Relaxed surfaces of PbO2 (P-3m1)

Miller indices refer to the conventional cell with roughly a = 3.4 Å, c = 4.3 Å. A slab's termination, or an adsorbate's site, needn't be the most stable one. Unless it was free, the lattice is the bulk crystal's, which may come from another functional.

A (0001) slab (12 O and 6 Pb atoms), relaxed in r2SCAN+rVV10 with the first 6 atoms held:
18
Lattice="3.3716 0 0 -1.6858 2.9199 0 0 0 38.2925" pbc="T T F"
O 1.686 0.973 15.93
Pb 0 0 16.966
O 0 1.947 18.002
O 1.686 0.973 20.29
Pb 0 0 21.326
O 0 1.947 22.362
O 1.686 0.973 7.204
Pb 0 0 8.24
O 0 1.947 9.277
O 1.686 0.973 11.569
Pb 0 0 12.605
O 0 1.947 13.641
O 1.686 0.973 24.651
Pb 0 0 25.687
O 0 1.947 26.723
O 1.686 0.973 29.016
Pb 0 0 30.052
O 0 1.947 31.089
